Relaxed structures: P-3m1 CaMg2N2(10-11) on P21/c As2S3(010)

4 cells of CaMg2N2(10-11) on 2 of As2S3(010), with [01-1-1] along [100]; the film is strained by +3.3% and −0.8% in the plane and −0.7% along its normal. The learned potential PET-MAD placed the film on the substrate, for up to three pairs of terminations. DFT then relaxed up to 6 Å on each side of the interface, with the rest of the substrate held and the rest of the film rigid, and the same atoms of each slab alone.

The interface (32 As, 28 Ca, 56 Mg, 56 N and 48 S atoms), relaxed in r2SCAN+rVV10:
220
Lattice="8.5155 0 0 -0.0884 11.4716 0 0 0 50.4" pbc="T T F"
S 0.107 9.723 6.72
S 4.365 9.723 6.72
S 0.158 4.653 6.815
S 4.416 4.653 6.815
As 1.598 11.314 7.397
As 5.856 11.314 7.397
As 1.663 3.079 7.497
As 5.921 3.079 7.497
S 2.47 7.175 7.72
S 6.727 7.175 7.72
S 0.378 1.438 8.442
S 4.636 1.438 8.442
As 3.75 8.818 8.698
As 8.007 8.818 8.698
As 3.77 5.612 8.757
As 8.028 5.612 8.757
S 2.23 10.385 9.345
S 6.487 10.385 9.345
S 2.284 4.006 9.471
S 6.541 4.006 9.471
S 2.025 7.484 11.528
S 6.282 7.484 11.528
S 2.08 1.14 11.708
S 6.338 1.14 11.708
As 0.55 5.888 12.258
As 4.808 5.888 12.258
As 0.57 2.692 12.382
As 4.828 2.692 12.382
S 3.926 10.07 12.525
S 8.184 10.07 12.525
S 1.842 4.334 13.361
S 6.099 4.334 13.361
As 2.655 8.428 13.504
As 6.912 8.428 13.504
As 2.724 0.152 13.628
As 6.981 0.152 13.628
S 4.164 6.875 14.178
S 8.422 6.875 14.178
S 4.198 1.748 14.358
S 8.455 1.748 14.358
S -0.028 9.724 16.333
S 4.229 9.724 16.333
S 0.005 4.596 16.512
S 4.263 4.596 16.512
As 1.446 11.32 17.063
As 5.704 11.32 17.063
As 1.515 3.043 17.186
As 5.772 3.043 17.186
S 2.328 7.137 17.33
S 6.585 7.137 17.33
S 0.243 1.402 18.166
S 4.501 1.402 18.166
As 3.599 8.779 18.309
As 7.857 8.779 18.309
As 3.619 5.584 18.433
As 7.877 5.584 18.433
S 2.09 10.332 18.983
S 6.347 10.332 18.983
S 2.145 3.988 19.163
S 6.403 3.988 19.163
S 1.733 1.056 21.331
S 1.648 7.607 21.323
S 5.931 7.592 21.338
S 5.927 1.014 21.419
As 0.24 2.686 21.756
As 4.482 5.946 21.849
As 4.495 2.682 21.9
As 0.201 5.945 21.854
S 3.577 10.069 22.476
S 7.821 10.046 22.66
S 1.495 4.311 22.799
S 5.783 4.345 22.858
As 2.334 0.284 23.39
As 2.259 8.416 23.387
As 6.556 0.25 23.486
As 6.506 8.342 23.455
S 8.003 1.952 23.824
S 3.692 6.696 23.95
S 3.733 1.98 23.984
S 8.003 6.696 23.952
Mg 6.865 5.096 25.932
Mg 4.713 7.998 26.02
Mg 0.519 2.284 26.082
Mg 2.545 10.82 26.118
N 2.303 1.353 26.608
N 0.16 4.271 26.612
Ca 2.835 4.269 26.567
N 6.534 7.139 26.578
N 4.365 9.966 26.606
Ca 4.968 1.367 26.656
Ca 0.647 7.065 26.697
Ca 7.015 9.942 26.724
N 7.431 1.06 27.037
N 5.288 3.941 27.007
N 3.144 6.79 27.045
N 0.988 9.651 27.067
Mg 7.115 3.112 27.649
Mg 4.998 5.926 27.641
Mg 0.742 0.198 27.669
Mg 2.826 8.78 27.681
Mg 2.682 1.802 28.615
Mg 0.545 4.649 28.609
Mg 6.9 7.524 28.632
Mg 4.734 10.4 28.625
N 6.566 9.545 29.249
N 4.501 0.945 29.257
N 2.359 3.811 29.266
N 0.208 6.673 29.257
Ca 7.029 0.746 29.486
Ca 4.876 3.585 29.467
Ca 2.738 6.43 29.485
Ca 0.591 9.323 29.49
N 1.077 0.554 29.696
N 7.439 3.404 29.697
N 5.309 6.292 29.678
N 3.148 9.154 29.705
Mg 0.76 2.568 30.295
Mg 7.132 5.421 30.289
Mg 4.972 8.302 30.292
Mg 2.82 11.176 30.293
Mg 4.807 1.242 31.342
Mg 2.656 4.11 31.342
Mg 0.505 6.978 31.342
Mg 6.87 9.845 31.342
N 6.634 0.393 31.979
N 4.483 3.261 31.979
N 2.332 6.128 31.979
N 0.181 8.996 31.979
Ca 0.672 0.197 32.168
Ca 7.036 3.065 32.168
Ca 4.885 5.933 32.168
Ca 2.734 8.801 32.168
N 1.075 2.866 32.359
N 7.44 5.734 32.359
N 5.289 8.602 32.359
N 3.138 11.47 32.359
Mg 2.903 2.018 32.996
Mg 0.752 4.886 32.996
Mg 7.117 7.753 32.996
Mg 4.966 10.621 32.996
Mg 6.957 0.682 34.045
Mg 4.806 3.55 34.045
Mg 2.655 6.418 34.045
Mg 0.504 9.286 34.045
N 6.633 2.701 34.683
N 4.482 5.569 34.683
N 2.331 8.437 34.683
N 0.18 11.305 34.683
Ca 0.671 2.505 34.872
Ca 7.036 5.373 34.872
Ca 4.885 8.241 34.872
Ca 2.734 11.109 34.872
N 3.226 2.306 35.063
N 1.075 5.174 35.063
N 7.439 8.042 35.063
N 5.288 10.91 35.063
Mg 5.054 1.458 35.7
Mg 2.903 4.326 35.7
Mg 0.752 7.194 35.7
Mg 7.116 10.062 35.7
Mg 0.592 0.122 36.749
Mg 6.957 2.99 36.749
Mg 4.806 5.858 36.749
Mg 2.655 8.726 36.749
N 0.268 2.141 37.387
N 6.633 5.009 37.387
N 4.482 7.877 37.387
N 2.331 10.745 37.387
Ca 2.822 1.946 37.576
Ca 0.671 4.813 37.576
Ca 7.035 7.681 37.576
Ca 4.884 10.549 37.576
N 5.376 1.747 37.767
N 3.225 4.614 37.767
N 1.074 7.482 37.767
N 7.439 10.35 37.767
Mg 7.204 0.898 38.403
Mg 5.053 3.766 38.403
Mg 2.902 6.634 38.403
Mg 0.751 9.502 38.403
Mg 0.581 2.453 39.443
Mg 6.946 5.321 39.443
Mg 4.795 8.188 39.443
Mg 2.644 11.056 39.443
N 2.407 1.598 40.042
N 0.256 4.466 40.042
N 6.62 7.334 40.042
N 4.469 10.202 40.042
Ca 4.978 1.418 40.263
Ca 2.827 4.286 40.263
Ca 0.676 7.154 40.263
Ca 7.041 10.022 40.263
N 7.513 1.216 40.487
N 5.362 4.083 40.487
N 3.211 6.951 40.487
N 1.06 9.819 40.487
Mg 0.827 0.37 41.121
Mg 7.191 3.238 41.121
Mg 5.04 6.106 41.121
Mg 2.889 8.974 41.121
Mg 2.755 1.938 42.078
Mg 0.604 4.806 42.078
Mg 6.969 7.674 42.078
Mg 4.818 10.542 42.078
N 4.572 1.07 42.711
N 2.421 3.938 42.711
N 0.27 6.806 42.711
N 6.635 9.674 42.711
Ca 7.048 0.825 43.04
Ca 4.897 3.693 43.04
Ca 2.746 6.561 43.04
Ca 0.595 9.429 43.04
N 1.189 0.747 43.161
N 7.553 3.615 43.161
N 5.402 6.483 43.161
N 3.251 9.351 43.161
Mg 0.86 2.752 43.68
Mg 7.225 5.619 43.68
Mg 5.074 8.487 43.68
Mg 2.923 11.355 43.68

The strained slab of P-3m1 CaMg2N2(10-11) alone (28 Ca, 56 Mg and 56 N atoms), relaxed in r2SCAN+rVV10:
140
Lattice="8.5155 0 0 -0.0884 11.4716 0 0 0 30.72" pbc="T T F"
Mg 0.471 2.256 6.565
Mg 6.835 5.124 6.565
Mg 4.684 7.991 6.565
Mg 2.532 10.858 6.565
N 2.287 1.386 7.072
N 0.136 4.256 7.072
N 6.501 7.125 7.073
N 4.349 9.991 7.073
Ca 4.936 1.355 7.194
Ca 2.786 4.228 7.193
Ca 0.633 7.093 7.195
Ca 6.998 9.959 7.195
N 7.418 1.065 7.523
N 5.267 3.934 7.523
N 3.117 6.801 7.523
N 0.965 9.668 7.523
Mg 0.727 0.202 8.151
Mg 7.092 3.071 8.151
Mg 4.942 5.939 8.153
Mg 2.79 8.806 8.152
Mg 2.651 1.787 9.106
Mg 0.5 4.654 9.107
Mg 6.865 7.523 9.108
Mg 4.713 10.391 9.107
N 4.483 0.945 9.734
N 2.333 3.812 9.735
N 0.182 6.68 9.735
N 6.546 9.548 9.735
Ca 7.016 0.728 9.971
Ca 4.864 3.594 9.971
Ca 2.713 6.462 9.972
Ca 0.563 9.332 9.972
N 1.063 0.552 10.184
N 7.428 3.42 10.184
N 5.277 6.288 10.185
N 3.126 9.156 10.184
Mg 0.739 2.567 10.784
Mg 7.103 5.435 10.784
Mg 4.952 8.303 10.784
Mg 2.801 11.172 10.784
Mg 4.786 1.248 11.829
Mg 2.635 4.115 11.829
Mg 0.484 6.983 11.829
Mg 6.848 9.851 11.829
N 6.613 0.399 12.466
N 4.462 3.267 12.466
N 2.311 6.134 12.466
N 0.16 9.002 12.466
Ca 0.651 0.203 12.655
Ca 7.015 3.071 12.655
Ca 4.864 5.939 12.655
Ca 2.713 8.806 12.655
N 3.205 0.004 12.846
N 1.054 2.872 12.846
N 7.419 5.74 12.846
N 5.268 8.608 12.846
Mg 2.882 2.024 13.483
Mg 0.731 4.891 13.483
Mg 7.096 7.759 13.483
Mg 4.945 10.627 13.483
Mg 6.936 0.688 14.532
Mg 4.785 3.556 14.532
Mg 2.634 6.424 14.532
Mg 0.483 9.292 14.532
N 6.612 2.707 15.17
N 4.461 5.575 15.17
N 2.31 8.443 15.17
N 0.159 11.311 15.17
Ca 0.65 2.511 15.359
Ca 7.015 5.379 15.359
Ca 4.864 8.247 15.359
Ca 2.713 11.115 15.359
N 3.205 2.312 15.55
N 1.054 5.18 15.55
N 7.418 8.048 15.55
N 5.267 10.916 15.55
Mg 5.032 1.464 16.186
Mg 2.882 4.332 16.186
Mg 0.731 7.2 16.186
Mg 7.095 10.068 16.186
Mg 0.571 0.128 17.236
Mg 6.936 2.996 17.236
Mg 4.785 5.864 17.236
Mg 2.634 8.732 17.236
N 0.247 2.147 17.874
N 6.612 5.015 17.874
N 4.461 7.883 17.874
N 2.31 10.751 17.874
Ca 2.8 1.951 18.063
Ca 0.65 4.819 18.063
Ca 7.014 7.687 18.063
Ca 4.863 10.555 18.063
N 5.355 1.753 18.253
N 3.204 4.62 18.253
N 1.053 7.488 18.253
N 7.418 10.356 18.253
Mg 7.183 0.904 18.89
Mg 5.032 3.772 18.89
Mg 2.881 6.64 18.89
Mg 0.73 9.508 18.89
Mg 0.56 2.459 19.93
Mg 6.925 5.327 19.93
Mg 4.774 8.194 19.93
Mg 2.623 11.062 19.93
N 2.386 1.604 20.529
N 0.235 4.472 20.529
N 6.599 7.34 20.529
N 4.448 10.208 20.529
Ca 4.957 1.424 20.75
Ca 2.806 4.292 20.75
Ca 0.655 7.16 20.75
Ca 7.02 10.028 20.75
N 7.492 1.222 20.974
N 5.34 4.089 20.974
N 3.189 6.957 20.974
N 1.038 9.825 20.974
Mg 0.806 0.376 21.608
Mg 7.17 3.244 21.608
Mg 5.019 6.112 21.608
Mg 2.868 8.98 21.608
Mg 2.734 1.944 22.564
Mg 0.583 4.812 22.564
Mg 6.948 7.68 22.564
Mg 4.797 10.548 22.564
N 4.551 1.076 23.198
N 2.4 3.944 23.198
N 0.249 6.812 23.198
N 6.614 9.68 23.198
Ca 7.027 0.831 23.527
Ca 4.876 3.699 23.527
Ca 2.725 6.567 23.527
Ca 0.574 9.435 23.527
N 1.168 0.753 23.648
N 7.532 3.621 23.648
N 5.381 6.489 23.648
N 3.23 9.357 23.648
Mg 0.839 2.757 24.167
Mg 7.204 5.625 24.167
Mg 5.053 8.493 24.167
Mg 2.901 11.361 24.167
